Relaxed structures: Fm-3m Rb2Se(110) on Immm LiC(011)

2 cells of Rb2Se(110) on 7 of LiC(011), with [1-12] along [5-11]; the film is strained by +4.2% and −4.4% in the plane and +0.4% along its normal. The learned potential PET-MAD placed the film on the substrate, for up to three pairs of terminations. DFT then relaxed up to 6 Å on each side of the interface, with the rest of the substrate held and the rest of the film rigid, and the same atoms of each slab alone.

The interface (84 C, 84 Li, 28 Rb and 14 Se atoms), relaxed in r2SCAN+rVV10:
210
Lattice="-8.9545 3.5901 0 -7.1636 -7.1802 0 0 0 53.76" pbc="T T F"
Li -7.164 -5.929 7.334
Li -12.537 -2.339 7.334
Li -8.955 -2.339 7.334
Li -5.373 -2.339 7.334
Li -10.746 1.251 7.334
Li -7.164 1.251 7.334
Li -3.582 1.251 7.334
C -14.329 -3.839 7.713
C -10.747 -3.839 7.713
C -7.165 -3.839 7.713
C -12.538 -0.249 7.713
C -8.956 -0.249 7.713
C -5.374 -0.249 7.713
C -1.792 -0.249 7.713
C -14.326 -2.957 8.596
C -10.744 -2.957 8.596
C -7.163 -2.957 8.596
C -3.581 -2.957 8.596
C -8.954 0.633 8.596
C -5.372 0.633 8.596
C -1.79 0.633 8.596
Li -12.533 -4.415 9.076
Li -8.951 -4.415 9.076
Li -5.369 -4.415 9.076
Li -10.742 -0.825 9.076
Li -7.16 -0.825 9.076
Li -3.578 -0.825 9.076
Li -8.951 2.765 9.076
Li -8.956 -6.31 10.788
Li -14.329 -2.72 10.788
Li -10.747 -2.72 10.788
Li -7.165 -2.72 10.788
Li -3.584 -2.72 10.788
Li -8.956 0.87 10.788
Li -5.374 0.87 10.788
C -12.54 -4.161 11.266
C -8.958 -4.161 11.266
C -5.377 -4.161 11.266
C -10.749 -0.571 11.266
C -7.167 -0.571 11.266
C -3.586 -0.571 11.266
C -8.958 3.019 11.266
C -7.164 -6.912 12.19
C -12.536 -3.322 12.19
C -8.954 -3.322 12.19
C -5.373 -3.322 12.19
C -10.745 0.268 12.19
C -7.164 0.268 12.19
C -3.582 0.268 12.19
Li -10.745 -4.774 12.657
Li -7.164 -4.774 12.657
Li -12.536 -1.184 12.657
Li -8.954 -1.184 12.657
Li -5.373 -1.183 12.657
Li -1.791 -1.183 12.657
Li -7.164 2.407 12.657
Li -7.164 -6.665 14.365
Li -12.536 -3.075 14.365
Li -8.954 -3.075 14.365
Li -5.373 -3.075 14.365
Li -10.745 0.515 14.365
Li -7.164 0.515 14.365
Li -3.582 0.515 14.365
C -10.745 -4.527 14.832
C -7.164 -4.527 14.832
C -12.536 -0.937 14.832
C -8.954 -0.937 14.832
C -5.373 -0.936 14.832
C -1.791 -0.936 14.832
C -7.164 2.654 14.832
C -14.327 -3.688 15.762
C -10.745 -3.688 15.762
C -7.164 -3.688 15.762
C -12.536 -0.098 15.762
C -8.955 -0.098 15.762
C -5.373 -0.098 15.762
C -1.791 -0.098 15.762
Li -8.954 -5.139 16.229
Li -5.373 -5.139 16.229
Li -10.745 -1.549 16.229
Li -7.164 -1.549 16.229
Li -3.582 -1.549 16.229
Li -8.954 2.041 16.229
Li -5.373 2.041 16.229
Li -14.327 -3.441 17.937
Li -10.745 -3.441 17.937
Li -7.164 -3.441 17.937
Li -3.582 -3.441 17.937
Li -8.955 0.149 17.937
Li -5.373 0.15 17.937
Li -1.791 0.149 17.937
C -12.536 -4.892 18.404
C -8.954 -4.892 18.404
C -5.373 -4.892 18.404
C -10.745 -1.302 18.404
C -7.164 -1.302 18.404
C -3.582 -1.302 18.404
C -8.954 2.288 18.404
C -12.536 -4.053 19.333
C -8.955 -4.053 19.333
C -5.373 -4.053 19.333
C -10.745 -0.463 19.333
C -7.164 -0.463 19.333
C -3.582 -0.463 19.333
C -8.954 3.127 19.333
Li -10.745 -5.504 19.8
Li -7.164 -5.504 19.8
Li -12.536 -1.914 19.8
Li -8.954 -1.914 19.8
Li -5.373 -1.914 19.8
Li -10.745 1.676 19.8
Li -7.164 1.676 19.8
Li -12.536 -3.806 21.508
Li -8.955 -3.806 21.508
Li -5.373 -3.806 21.508
Li -10.745 -0.216 21.508
Li -7.164 -0.216 21.508
Li -3.582 -0.216 21.508
Li -8.954 3.374 21.508
C -10.745 -5.257 21.976
C -7.164 -5.257 21.976
C -12.536 -1.667 21.976
C -8.954 -1.667 21.976
C -5.373 -1.667 21.976
C -1.791 -1.667 21.976
C -7.164 1.923 21.976
C -10.76 -4.419 22.901
C -7.159 -4.422 22.902
C -12.527 -0.824 22.9
C -8.952 -0.814 22.89
C -5.367 -0.811 22.889
C -1.775 -0.849 22.92
C -7.17 2.74 22.922
Li -10.754 -2.287 23.331
Li -7.154 -2.307 23.321
Li -8.952 -5.913 23.386
Li -14.317 -2.3 23.396
Li -3.58 -2.246 23.386
Li -8.957 1.347 23.411
Li -5.387 1.347 23.394
Li -10.766 -4.182 25.033
Li -7.163 -4.247 25.038
Li -8.909 -0.533 25.019
Li -14.406 -4.219 25.145
Li -12.396 -0.49 25.085
Li -5.352 -0.496 25.066
Li -1.742 -0.664 25.174
C -10.748 -2.051 25.479
C -7.134 -2.102 25.456
C -8.954 -5.71 25.55
C -14.356 -2.106 25.586
C -3.559 -1.953 25.579
C -8.926 1.54 25.693
C -5.386 1.623 25.656
C -9.025 -4.696 26.277
C -7.094 -1.181 26.299
C -5.306 -4.737 26.382
Li -5.318 -2.699 26.452
C -10.63 -1.29 26.463
C -3.636 -1.14 26.527
C -12.53 -4.763 26.625
Li -8.867 -2.673 26.575
Li -12.533 -2.648 26.589
C -8.941 2.422 26.586
Li -3.567 0.956 26.772
Li -7.2 0.749 27.121
Li -7.307 -6.08 27.16
Li -9.82 0.363 27.423
Rb -10.185 -3.086 29.326
Rb -6.102 -2.253 29.342
Rb -2.082 -1.049 29.344
Rb -14.208 -3.947 29.356
Se -8.508 0.133 29.531
Se -7.681 -5.285 29.646
Se -12.12 -3.462 32.18
Se -4.08 -1.676 32.179
Rb -10.522 -0.37 32.221
Rb -6.547 0.635 32.247
Rb -9.65 -5.774 32.313
Rb -5.655 -4.763 32.285
Se -7.648 -5.262 35.06
Rb -14.103 -3.95 35.056
Rb -10.15 -2.981 35.057
Rb -6.044 -2.155 35.056
Rb -2.091 -1.185 35.057
Se -8.543 0.123 35.06
Rb -9.626 -5.745 37.893
Rb -5.673 -4.776 37.894
Se -12.125 -3.467 37.897
Se -4.066 -1.672 37.897
Rb -10.521 -0.36 37.893
Rb -6.568 0.61 37.894
Se -7.648 -5.262 40.733
Rb -14.103 -3.95 40.73
Rb -10.15 -2.981 40.731
Rb -6.044 -2.155 40.73
Rb -2.091 -1.185 40.731
Se -8.543 0.123 40.733
Rb -9.643 -5.757 43.513
Rb -5.663 -4.762 43.521
Rb -10.539 -0.372 43.513
Rb -6.558 0.623 43.521
Se -12.134 -3.464 43.691
Se -4.075 -1.669 43.691
Se -7.662 -5.257 46.203
Se -8.557 0.128 46.203
Rb -14.242 -4.002 46.453
Rb -10.035 -2.921 46.458
Rb -6.183 -2.207 46.453
Rb -1.976 -1.126 46.458

The strained slab of Fm-3m Rb2Se(110) alone (28 Rb and 14 Se atoms), relaxed in r2SCAN+rVV10:
42
Lattice="-8.9545 3.5901 0 -7.1636 -7.1802 0 0 0 30.24" pbc="T T F"
Rb -14.23 -3.996 6.564
Rb -10.023 -2.913 6.555
Rb -6.171 -2.201 6.564
Rb -1.964 -1.118 6.555
Se -7.65 -5.249 6.814
Se -8.545 0.136 6.814
Se -12.121 -3.458 9.327
Se -4.062 -1.663 9.327
Rb -9.63 -5.75 9.503
Rb -5.649 -4.755 9.495
Rb -10.526 -0.365 9.503
Rb -6.545 0.63 9.495
Se -7.634 -5.255 12.286
Rb -14.089 -3.943 12.283
Rb -10.136 -2.974 12.284
Rb -6.03 -2.148 12.283
Rb -2.077 -1.179 12.284
Se -8.529 0.13 12.286
Rb -9.612 -5.738 15.12
Rb -5.659 -4.769 15.121
Se -12.111 -3.46 15.123
Se -4.052 -1.665 15.123
Rb -10.507 -0.353 15.12
Rb -6.554 0.616 15.121
Se -7.634 -5.255 17.96
Rb -14.089 -3.943 17.957
Rb -10.136 -2.974 17.957
Rb -6.03 -2.148 17.957
Rb -2.077 -1.179 17.957
Se -8.529 0.13 17.96
Rb -9.629 -5.75 20.74
Rb -5.648 -4.755 20.747
Rb -10.524 -0.365 20.74
Rb -6.544 0.63 20.747
Se -12.12 -3.458 20.917
Se -4.061 -1.663 20.917
Se -7.647 -5.25 23.43
Se -8.543 0.135 23.43
Rb -14.228 -3.995 23.68
Rb -10.021 -2.914 23.685
Rb -6.169 -2.2 23.68
Rb -1.962 -1.119 23.685
